Relaxed structures: Pm-3m TmAu(111) on Fm-3m Ni(111)

1 cell of TmAu(111) on 4 of Ni(111), with [01-1] along [10-1]; the film is strained by −1.2% and −1.2% in the plane and +1.3% along its normal. The learned potential PET-MAD placed the film on the substrate, for up to three pairs of terminations. DFT then relaxed up to 6 Å on each side of the interface, with the rest of the substrate held and the rest of the film rigid, and the same atoms of each slab alone.

The interface (6 Au, 24 Ni and 6 Tm atoms), relaxed in r2SCAN+rVV10:
36
Lattice="4.9059 0 0 -2.4529 4.2486 0 0 0 38.4" pbc="T T F"
Ni 1.226 0.708 7.476
Ni 3.679 0.708 7.476
Ni 0 2.832 7.476
Ni 2.453 2.832 7.476
Ni 0 1.416 9.479
Ni 2.453 1.416 9.479
Ni -1.227 3.541 9.479
Ni 1.226 3.541 9.479
Ni 0 0 11.482
Ni 2.453 0 11.482
Ni -1.227 2.124 11.482
Ni 1.226 2.124 11.482
Ni 1.224 0.709 13.492
Ni 3.677 0.709 13.492
Ni -0.002 2.833 13.492
Ni 2.45 2.833 13.504
Ni -0.006 1.418 15.49
Ni 2.448 1.407 15.502
Ni -1.222 3.547 15.502
Ni 1.215 3.546 15.501
Ni -0.009 0.019 17.472
Ni -1.221 2.12 17.475
Ni 1.203 2.12 17.472
Ni 2.442 0.004 17.572
Au 2.444 2.832 19.599
Tm -0.006 1.413 19.952
Au 0.005 4.234 21.436
Tm 2.457 2.819 22.389
Au -0.015 1.412 23.526
Tm 0.003 4.234 24.456
Au 2.458 2.816 25.348
Tm 0.006 1.401 26.485
Au 0.003 4.23 27.731
Tm 2.455 2.813 28.614
Au -0.001 1.396 29.642
Tm 0 4.227 30.709

The strained slab of Pm-3m TmAu(111) alone (6 Au and 6 Tm atoms), relaxed in r2SCAN+rVV10:
12
Lattice="4.9059 0 0 -2.4529 4.2486 0 0 0 25.6" pbc="T T F"
Au 2.464 2.811 7.457
Tm 0.016 1.392 8.038
Au 0.02 4.221 9.244
Tm 2.473 2.805 10.19
Au 0.018 1.39 11.069
Tm 0.016 4.223 12.272
Au 2.455 2.814 13.115
Tm 0.003 1.399 14.252
Au 0 4.228 15.499
Tm 2.453 2.811 16.381
Au -0.003 1.394 17.409
Tm -0.003 4.225 18.476

The interface (6 Au, 24 Ni and 6 Tm atoms), relaxed in r2SCAN+rVV10:
36
Lattice="4.9059 0 0 -2.4529 4.2486 0 0 0 38.4" pbc="T T F"
Ni 1.226 0.708 7.564
Ni 3.679 0.708 7.564
Ni 0 2.832 7.564
Ni 2.453 2.832 7.564
Ni 0 1.416 9.567
Ni 2.453 1.416 9.567
Ni -1.227 3.541 9.567
Ni 1.226 3.541 9.567
Ni 0 0 11.569
Ni 2.453 0 11.569
Ni -1.227 2.124 11.569
Ni 1.226 2.124 11.569
Ni 1.221 0.711 13.586
Ni 3.674 0.712 13.57
Ni -0.006 2.835 13.57
Ni 2.449 2.834 13.569
Ni -0.032 1.434 15.581
Ni 2.467 1.433 15.578
Ni -1.235 3.519 15.578
Ni 1.221 3.543 15.555
Ni 0.015 0.017 17.51
Ni 2.42 0.018 17.51
Ni 1.218 2.1 17.51
Ni 3.674 2.126 18.23
Tm 1.219 3.542 19.62
Au 1.219 0.71 19.825
Tm 3.679 2.122 21.282
Au 1.231 3.534 22.58
Tm 1.225 0.705 23.288
Au 3.661 2.131 24.299
Tm 1.215 3.543 25.413
Au 1.216 0.713 26.759
Tm 3.667 2.128 27.559
Au 1.212 3.544 28.483
Tm 1.216 0.714 29.803
Au 3.669 2.131 30.43

The strained slab of Pm-3m TmAu(111) alone (6 Au and 6 Tm atoms), relaxed in r2SCAN+rVV10:
12
Lattice="4.9059 0 0 -2.4529 4.2486 0 0 0 25.6" pbc="T T F"
Tm 1.179 3.558 7.495
Au 1.184 0.723 8.378
Tm 3.636 2.14 9.461
Au 1.187 3.554 10.404
Tm 1.203 0.712 11.495
Au 3.667 2.122 12.508
Tm 1.224 3.532 13.445
Au 1.225 0.703 14.791
Tm 3.676 2.118 15.591
Au 1.221 3.533 16.514
Tm 1.225 0.703 17.835
Au 3.677 2.121 18.462
